Relaxed structures from a DFT study of Hf(NMe2)4 adsorbed on bare Ir(111)

They can include metastable forms and reference structures, such as a clean host or a free molecule. Learned potentials proposed many of the starting structures, and made any amorphous part.

A slab (C8H24HfIr64N4), relaxed in r2SCAN+rVV10 with the first 32 atoms held:
101
Lattice="10.8437 0 0 -5.4218 9.3909 0 0 0 31" pbc="T T F"
Ir 0 1.565 5
Ir 2.711 1.565 5
Ir 5.422 1.565 5
Ir 8.133 1.565 5
Ir -1.355 3.913 5
Ir 1.355 3.913 5
Ir 4.066 3.913 5
Ir 6.777 3.913 5
Ir -2.711 6.261 5
Ir 0 6.261 5
Ir 2.711 6.261 5
Ir 5.422 6.261 5
Ir -4.066 8.608 5
Ir -1.355 8.608 5
Ir 1.355 8.608 5
Ir 4.066 8.608 5
Ir 1.355 0.783 7.213
Ir 4.066 0.783 7.213
Ir 6.777 0.783 7.213
Ir 9.488 0.783 7.213
Ir 0 3.13 7.213
Ir 2.711 3.13 7.213
Ir 5.422 3.13 7.213
Ir 8.133 3.13 7.213
Ir -1.355 5.478 7.213
Ir 1.355 5.478 7.213
Ir 4.066 5.478 7.213
Ir 6.777 5.478 7.213
Ir -2.711 7.826 7.213
Ir 0 7.826 7.213
Ir 2.711 7.826 7.213
Ir 5.422 7.826 7.213
Ir -1.349 2.344 9.389
Ir 1.366 2.346 9.39
Ir 4.071 2.342 9.39
Ir 6.78 2.339 9.383
Ir -2.702 4.697 9.383
Ir 0.012 4.691 9.371
Ir 2.713 4.714 9.415
Ir 5.421 4.696 9.386
Ir -4.059 7.042 9.388
Ir 1.361 7.042 9.423
Ir 4.052 7.032 9.414
Ir -1.342 7.053 9.411
Ir -5.415 9.384 9.389
Ir -2.681 9.374 9.419
Ir -0.004 9.374 9.411
Ir 2.719 9.382 9.372
Ir -2.72 6.245 11.548
Ir 4.073 8.627 11.548
Ir 0 1.565 11.566
Ir 2.702 1.581 11.559
Ir 5.434 1.579 11.551
Ir 8.135 1.568 11.556
Ir -1.354 3.908 11.556
Ir 1.34 3.898 11.551
Ir 4.085 3.904 11.555
Ir 6.783 3.909 11.562
Ir -0.017 6.226 11.582
Ir 5.44 6.249 11.554
Ir -4.085 8.608 11.558
Ir 1.375 8.639 11.581
Ir 2.715 6.26 11.74
Ir -1.363 8.611 11.738
N 2.706 6.272 13.862
N -1.345 8.593 13.859
H 8.276 0.433 14.092
H 3.199 1.125 14.083
H 4.981 1.106 14.099
H 1.81 4.364 14.102
H 3.592 4.353 14.079
H -1.521 5.041 14.09
H -2.604 6.898 14.06
Hf 0.678 7.428 14.071
H 3.963 7.97 14.059
H 4.802 6.414 14.186
H -3.442 8.454 14.185
C 4.088 0.56 14.416
C 2.702 4.913 14.417
C 3.872 6.95 14.439
C -2.512 7.918 14.438
C 7.846 0.506 15.094
C -1.082 4.96 15.087
H 7.4 1.51 15.179
H -0.639 3.954 15.162
N -0.085 5.987 15.311
N 1.434 8.865 15.322
H 4.068 0.51 15.511
H 2.727 4.961 15.511
H 3.77 6.989 15.532
H -2.409 7.88 15.531
H 8.668 0.447 15.825
H -1.896 5.019 15.827
C 0.493 5.813 16.633
C 0.864 9.031 16.648
H 5.939 0.673 16.797
H 0.84 4.779 16.773
H 1.35 6.472 16.791
H 0.008 8.37 16.808
H -0.241 6.017 17.428
H 1.602 8.822 17.438

A slab (C8H24HfIr64N4), relaxed in r2SCAN+rVV10 with the first 32 atoms held:
101
Lattice="10.8437 0 0 -5.4218 9.3909 0 0 0 31" pbc="T T F"
Ir 0 1.565 5
Ir 2.711 1.565 5
Ir 5.422 1.565 5
Ir 8.133 1.565 5
Ir -1.355 3.913 5
Ir 1.355 3.913 5
Ir 4.066 3.913 5
Ir 6.777 3.913 5
Ir -2.711 6.261 5
Ir 0 6.261 5
Ir 2.711 6.261 5
Ir 5.422 6.261 5
Ir -4.066 8.608 5
Ir -1.355 8.608 5
Ir 1.355 8.608 5
Ir 4.066 8.608 5
Ir 1.355 0.783 7.213
Ir 4.066 0.783 7.213
Ir 6.777 0.783 7.213
Ir 9.488 0.783 7.213
Ir 0 3.13 7.213
Ir 2.711 3.13 7.213
Ir 5.422 3.13 7.213
Ir 8.133 3.13 7.213
Ir -1.355 5.478 7.213
Ir 1.355 5.478 7.213
Ir 4.066 5.478 7.213
Ir 6.777 5.478 7.213
Ir -2.711 7.826 7.213
Ir 0 7.826 7.213
Ir 2.711 7.826 7.213
Ir 5.422 7.826 7.213
Ir 0.008 0.006 9.374
Ir 4.064 2.349 9.372
Ir 6.79 2.348 9.372
Ir -1.34 2.366 9.404
Ir 1.35 2.369 9.407
Ir -2.679 4.69 9.409
Ir 2.689 4.689 9.409
Ir 5.426 4.694 9.372
Ir -4.052 7.035 9.375
Ir -1.335 7.018 9.408
Ir 1.347 7.021 9.405
Ir 4.065 7.033 9.375
Ir -2.707 9.388 9.373
Ir 0.007 9.38 9.373
Ir 2.72 9.386 9.373
Ir 0.005 4.693 9.525
Ir 0.003 1.528 11.548
Ir 2.735 1.538 11.53
Ir 8.117 1.542 11.53
Ir 5.427 1.564 11.547
Ir 4.104 3.907 11.532
Ir 6.748 3.905 11.531
Ir 2.745 6.275 11.549
Ir -4.073 8.604 11.549
Ir -1.36 8.634 11.53
Ir 1.369 8.632 11.531
Ir 4.079 8.602 11.55
Ir -2.742 6.278 11.552
Ir 5.423 6.267 11.55
Ir -1.431 3.87 11.771
Ir 1.444 3.864 11.773
Ir 0.002 6.343 11.797
H 2.76 1.742 13.937
H 8.038 1.764 13.902
N -1.828 3.642 13.929
N 1.822 3.642 13.926
H 1.214 8.587 13.922
N 0.005 6.846 13.969
H -1.175 8.606 13.976
H 1.01 1.688 14.145
H 9.784 1.67 14.149
H 3.923 3.851 14.118
H 6.917 3.895 14.111
Hf -0.001 4.721 14.106
H -3.012 5.395 14.128
H 3.041 5.371 14.13
H -2.098 7.112 14.123
H 2.11 7.085 14.148
C 1.902 2.259 14.406
C 8.899 2.258 14.393
C -1.171 7.596 14.424
C 1.185 7.594 14.412
C 2.998 4.337 14.469
C 7.851 4.36 14.466
H 2.055 2.25 15.492
H 8.718 2.241 15.475
H -1.151 7.71 15.514
H 1.149 7.759 15.495
H 2.967 4.302 15.566
H 7.878 4.326 15.563
H -0.057 2.622 16.167
N 0.001 4.74 16.198
H 0.071 6.766 16.772
C -0.033 3.455 16.87
C 0.052 5.771 17.208
H 0.848 3.31 17.517
H -0.92 3.359 17.518
H 0.947 5.67 17.844
H -0.82 5.721 17.881

The free adsorbate (C8H24HfN4), relaxed in r2SCAN+rVV10:
37
C8H24HfN4
Hf -0.005 0.021 0.025
C 2.858 -0.425 -1.21
N 1.516 -0.906 -0.972
C 1.32 -2.237 -1.507
H 3.614 -1.082 -0.754
H 3.087 -0.369 -2.285
H 2.991 0.574 -0.788
H 1.45 -2.264 -2.6
H 0.31 -2.6 -1.286
H 2.03 -2.96 -1.077
C 0.783 1.782 2.562
N 0.701 1.566 1.137
C 1.191 2.699 0.377
H 0.196 2.658 2.875
H 0.399 0.914 3.1
H 1.819 1.955 2.889
H 1.091 2.519 -0.701
H 2.254 2.903 0.577
H 0.63 3.619 0.603
C -2.219 1.866 -1.029
N -1.393 0.707 -1.297
C -1.627 0.178 -2.623
H -2.014 2.265 -0.032
H -3.291 1.621 -1.076
H -2.04 2.673 -1.756
H -2.671 -0.142 -2.754
H -1.416 0.924 -3.404
H -0.986 -0.687 -2.813
C -2.288 -1.742 1.359
N -0.907 -1.341 1.231
C -0.03 -2.121 2.084
H -2.919 -1.145 0.699
H -2.431 -2.802 1.099
H -2.655 -1.613 2.389
H 1.014 -1.814 1.953
H -0.278 -1.998 3.148
H -0.085 -3.196 1.855

A slab (C8H24HfIr64N4), relaxed in rev-vdW-DF2 with the first 32 atoms held:
101
Lattice="10.9141 0 0 -5.4571 9.4519 0 0 0 31.2015" pbc="T T F"
Ir 0 1.575 5.032
Ir 2.729 1.575 5.032
Ir 5.457 1.575 5.032
Ir 8.186 1.575 5.032
Ir -1.364 3.938 5.032
Ir 1.364 3.938 5.032
Ir 4.092 3.938 5.032
Ir 6.821 3.938 5.032
Ir -2.729 6.302 5.032
Ir 0 6.302 5.032
Ir 2.729 6.302 5.032
Ir 5.457 6.302 5.032
Ir -4.092 8.664 5.032
Ir -1.364 8.664 5.032
Ir 1.364 8.664 5.032
Ir 4.092 8.664 5.032
Ir 1.364 0.788 7.26
Ir 4.092 0.788 7.26
Ir 6.821 0.788 7.26
Ir 9.55 0.788 7.26
Ir 0 3.15 7.26
Ir 2.729 3.15 7.26
Ir 5.457 3.15 7.26
Ir 8.186 3.15 7.26
Ir -1.364 5.514 7.26
Ir 1.364 5.514 7.26
Ir 4.092 5.514 7.26
Ir 6.821 5.514 7.26
Ir -2.729 7.877 7.26
Ir 0 7.877 7.26
Ir 2.729 7.877 7.26
Ir 5.457 7.877 7.26
Ir -1.358 2.36 9.449
Ir 1.374 2.362 9.45
Ir 4.096 2.359 9.45
Ir 6.824 2.356 9.443
Ir -2.721 4.727 9.443
Ir 0.011 4.723 9.434
Ir 5.455 4.727 9.446
Ir -4.087 7.089 9.448
Ir -5.45 9.446 9.448
Ir 2.736 9.444 9.434
Ir 2.73 4.747 9.478
Ir -1.352 7.101 9.473
Ir 1.37 7.087 9.484
Ir 4.077 7.078 9.476
Ir -2.7 9.436 9.48
Ir -0.006 9.437 9.472
Ir 0 1.576 11.641
Ir 2.719 1.592 11.634
Ir 5.468 1.591 11.626
Ir 8.188 1.58 11.629
Ir -1.364 3.935 11.631
Ir 1.347 3.925 11.626
Ir 4.111 3.93 11.631
Ir 6.827 3.934 11.637
Ir -2.737 6.286 11.622
Ir 5.475 6.29 11.629
Ir -4.113 8.665 11.632
Ir 4.1 8.685 11.622
Ir -0.015 6.27 11.661
Ir 1.382 8.695 11.656
Ir 2.734 6.303 11.815
Ir -1.373 8.667 11.814
N 2.72 6.322 13.952
N -1.359 8.646 13.95
H 8.338 0.436 14.149
H -2.604 6.925 14.138
H 3.995 8.02 14.143
H 3.192 1.115 14.169
H 4.986 1.116 14.193
H 1.806 4.409 14.182
H 3.599 4.39 14.183
H -1.442 5.075 14.196
Hf 0.689 7.498 14.169
H 4.828 6.448 14.279
H -3.466 8.481 14.272
C 4.092 0.556 14.51
C 2.702 4.96 14.511
C 3.894 6.996 14.531
C -2.523 7.951 14.526
C 7.913 0.526 15.159
H 7.477 1.543 15.238
C -1.031 5.019 15.215
H -0.574 4.014 15.327
N 1.45 8.958 15.406
N -0.051 6.066 15.452
H 4.064 0.507 15.613
H 2.712 5.01 15.615
H 3.791 7.038 15.632
H -2.421 7.909 15.628
H 8.744 0.463 15.893
H -1.875 5.081 15.934
C 0.882 9.153 16.734
C 0.504 5.919 16.791
H 5.991 0.746 16.861
H 0.021 8.493 16.915
H 0.861 4.882 16.955
H 1.357 6.593 16.959
H 1.631 8.964 17.53
H -0.255 6.126 17.574

A slab (C8H24HfIr64N4), relaxed in vdW-DF2 with the first 32 atoms held:
101
Lattice="11.2731 0 0 -5.6365 9.7628 0 0 0 32.2276" pbc="T T F"
Ir 0 1.627 5.198
Ir 2.818 1.627 5.198
Ir 5.637 1.627 5.198
Ir 8.455 1.627 5.198
Ir -1.409 4.068 5.198
Ir 1.409 4.068 5.198
Ir 4.227 4.068 5.198
Ir 7.045 4.068 5.198
Ir -2.818 6.509 5.198
Ir 0 6.509 5.198
Ir 2.818 6.509 5.198
Ir 5.637 6.509 5.198
Ir -4.227 8.949 5.198
Ir -1.409 8.949 5.198
Ir 1.409 8.949 5.198
Ir 4.227 8.949 5.198
Ir 1.409 0.814 7.499
Ir 4.227 0.814 7.499
Ir 7.045 0.814 7.499
Ir 9.864 0.814 7.499
Ir 0 3.254 7.499
Ir 2.818 3.254 7.499
Ir 5.637 3.254 7.499
Ir 8.455 3.254 7.499
Ir -1.409 5.695 7.499
Ir 1.409 5.695 7.499
Ir 4.227 5.695 7.499
Ir 7.045 5.695 7.499
Ir -2.818 8.136 7.499
Ir 0 8.136 7.499
Ir 2.818 8.136 7.499
Ir 5.637 8.136 7.499
Ir 7.045 2.432 9.745
Ir -2.811 4.886 9.745
Ir 0.01 4.884 9.738
Ir 5.629 4.885 9.748
Ir 2.82 9.752 9.739
Ir -1.407 2.439 9.752
Ir 1.417 2.442 9.753
Ir 4.228 2.435 9.754
Ir 2.816 4.91 9.788
Ir -4.222 7.325 9.752
Ir -1.394 7.339 9.787
Ir 1.41 7.323 9.802
Ir 4.202 7.309 9.787
Ir -2.787 9.745 9.794
Ir -0.009 9.741 9.787
Ir -5.633 9.756 9.752
Ir -0.004 1.629 12.021
Ir 5.648 1.648 12.001
Ir 8.453 1.633 12.007
Ir 2.802 1.651 12.008
Ir -1.412 4.066 12.008
Ir 1.384 4.054 12.001
Ir 4.249 4.058 12.005
Ir 7.051 4.063 12.017
Ir -2.833 6.49 11.997
Ir 5.656 6.495 12.005
Ir -4.257 8.951 12.007
Ir 4.23 8.975 11.997
Ir -0.018 6.478 12.062
Ir 1.424 8.98 12.061
Ir 2.826 6.507 12.257
Ir -1.43 8.958 12.256
N 2.768 6.538 14.468
N -1.385 8.927 14.464
H 8.534 0.341 14.715
H 3.382 1.109 14.741
H 5.158 1.09 14.714
H 1.863 4.61 14.712
H 3.64 4.595 14.743
H -1.519 5.352 14.723
H -2.693 7.242 14.674
Hf 0.692 7.729 14.682
H 4.08 8.219 14.675
H -3.497 8.808 14.843
H 4.879 6.652 14.858
C 4.275 0.545 15.044
C 2.746 5.156 15.045
C 3.96 7.214 15.071
C -2.577 8.251 15.065
C 8.119 0.441 15.716
C -1.11 5.264 15.728
H 7.685 1.45 15.792
H -0.686 4.252 15.823
N -0.078 6.288 15.981
N 1.461 9.173 15.98
H 4.28 0.481 16.137
H 2.736 5.219 16.138
H 3.828 7.274 16.16
H -2.451 8.197 16.154
H 8.944 0.376 16.442
H -1.938 5.347 16.449
C 0.472 6.09 17.338
C 0.917 9.373 17.339
H 6.222 0.649 17.474
H 0.798 5.049 17.473
H 1.331 6.735 17.523
H 0.063 8.724 17.531
H -0.285 6.297 18.11
H 1.68 9.172 18.107

A slab (Ir64), relaxed in rev-vdW-DF2 with the first 32 atoms held:
64
Lattice="10.9141 0 0 -5.4571 9.4519 0 0 0 31.2015" pbc="T T F"
Ir 0 1.575 5.032
Ir 2.729 1.575 5.032
Ir 5.457 1.575 5.032
Ir 8.186 1.575 5.032
Ir -1.364 3.938 5.032
Ir 1.364 3.938 5.032
Ir 4.092 3.938 5.032
Ir 6.821 3.938 5.032
Ir -2.729 6.302 5.032
Ir 0 6.302 5.032
Ir 2.729 6.302 5.032
Ir 5.457 6.302 5.032
Ir -4.092 8.664 5.032
Ir -1.364 8.664 5.032
Ir 1.364 8.664 5.032
Ir 4.092 8.664 5.032
Ir 1.364 0.788 7.26
Ir 4.092 0.788 7.26
Ir 6.821 0.788 7.26
Ir 9.55 0.788 7.26
Ir 0 3.15 7.26
Ir 2.729 3.15 7.26
Ir 5.457 3.15 7.26
Ir 8.186 3.15 7.26
Ir -1.364 5.514 7.26
Ir 1.364 5.514 7.26
Ir 4.092 5.514 7.26
Ir 6.821 5.514 7.26
Ir -2.729 7.877 7.26
Ir 0 7.877 7.26
Ir 2.729 7.877 7.26
Ir 5.457 7.877 7.26
Ir -1.359 2.36 9.454
Ir 1.37 2.36 9.454
Ir 4.098 2.36 9.454
Ir 6.827 2.36 9.454
Ir -2.723 4.723 9.454
Ir 0.005 4.723 9.454
Ir 2.734 4.723 9.454
Ir 5.462 4.723 9.454
Ir -4.087 7.085 9.454
Ir -1.359 7.085 9.454
Ir 1.37 7.085 9.454
Ir 4.098 7.085 9.454
Ir -5.452 9.448 9.454
Ir -2.723 9.448 9.454
Ir 0.005 9.448 9.454
Ir 2.734 9.448 9.454
Ir 0.005 1.573 11.639
Ir 2.733 1.573 11.639
Ir 5.462 1.573 11.639
Ir 8.191 1.573 11.639
Ir -1.359 3.936 11.639
Ir 1.37 3.935 11.639
Ir 4.098 3.936 11.639
Ir 6.827 3.936 11.639
Ir -2.724 6.298 11.639
Ir 0.005 6.298 11.639
Ir 2.733 6.298 11.639
Ir 5.462 6.298 11.639
Ir -4.088 8.661 11.639
Ir -1.359 8.661 11.639
Ir 1.37 8.661 11.639
Ir 4.098 8.661 11.639

A slab (Ir64), relaxed in vdW-DF2 with the first 32 atoms held:
64
Lattice="11.2731 0 0 -5.6365 9.7628 0 0 0 32.2276" pbc="T T F"
Ir 0 1.627 5.198
Ir 2.818 1.627 5.198
Ir 5.637 1.627 5.198
Ir 8.455 1.627 5.198
Ir -1.409 4.068 5.198
Ir 1.409 4.068 5.198
Ir 4.227 4.068 5.198
Ir 7.045 4.068 5.198
Ir -2.818 6.509 5.198
Ir 0 6.509 5.198
Ir 2.818 6.509 5.198
Ir 5.637 6.509 5.198
Ir -4.227 8.949 5.198
Ir -1.409 8.949 5.198
Ir 1.409 8.949 5.198
Ir 4.227 8.949 5.198
Ir 1.409 0.814 7.499
Ir 4.227 0.814 7.499
Ir 7.045 0.814 7.499
Ir 9.864 0.814 7.499
Ir 0 3.254 7.499
Ir 2.818 3.254 7.499
Ir 5.637 3.254 7.499
Ir 8.455 3.254 7.499
Ir -1.409 5.695 7.499
Ir 1.409 5.695 7.499
Ir 4.227 5.695 7.499
Ir 7.045 5.695 7.499
Ir -2.818 8.136 7.499
Ir 0 8.136 7.499
Ir 2.818 8.136 7.499
Ir 5.637 8.136 7.499
Ir -1.406 2.439 9.759
Ir 1.412 2.439 9.759
Ir 4.23 2.439 9.759
Ir 7.048 2.439 9.759
Ir -2.816 4.88 9.759
Ir 0.002 4.88 9.759
Ir 2.82 4.88 9.759
Ir 5.639 4.88 9.759
Ir -4.225 7.32 9.759
Ir -1.407 7.32 9.759
Ir 1.412 7.32 9.759
Ir 4.23 7.32 9.759
Ir -5.634 9.761 9.759
Ir -2.816 9.761 9.759
Ir 0.002 9.761 9.759
Ir 2.821 9.761 9.759
Ir 0.004 1.625 12.022
Ir 2.822 1.625 12.022
Ir 5.64 1.625 12.022
Ir 8.459 1.625 12.022
Ir -1.405 4.066 12.022
Ir 1.413 4.065 12.022
Ir 4.232 4.066 12.022
Ir 7.05 4.066 12.022
Ir -2.815 6.506 12.022
Ir 0.004 6.506 12.022
Ir 2.822 6.506 12.022
Ir 5.64 6.506 12.022
Ir -4.223 8.947 12.022
Ir -1.405 8.947 12.022
Ir 1.413 8.947 12.022
Ir 4.232 8.947 12.022
